Relaxed crystal structures

MgO (P63/mmc), no spin, relaxed in r2SCAN:
{"group": "P6_3/mmc", "cell": {"a": 2.923, "c": 5.092}, "sites": [["Mg", "2a", 0, 0, 0], ["O", "2c", "1/3", "2/3", 0.25]]}

VO (Cmcm), relaxed in r2SCAN:
{"group": "Cmcm", "cell": {"a": 3.111, "b": 4.884, "c": 10.253}, "sites": [["V", "8f", 0, 0.3521, 0.1247], ["O", "4a", 0, 0, 0], ["O", "4c", 0, 0.7017, 0.25]]}

VO (P63/mmc), relaxed in r2SCAN:
{"group": "P6_3/mmc", "cell": {"a": 3.01, "c": 5.384}, "sites": [["V", "2a", 0, 0, 0], ["O", "2c", "1/3", "2/3", 0.25]]}

VO (P63/mmc), relaxed in r2SCAN:
{"group": "P6_3/mmc", "cell": {"a": 2.823, "c": 5.545}, "sites": [["O", "2a", 0, 0, 0], ["V", "2c", "1/3", "2/3", 0.25]]}

VO (P63/mmc), relaxed in r2SCAN:
{"group": "P6_3/mmc", "cell": {"a": 3.047, "c": 9.707}, "sites": [["V", "4f", "1/3", "2/3", 0.6272], ["O", "2a", 0, 0, 0], ["O", "2c", "1/3", "2/3", 0.25]]}
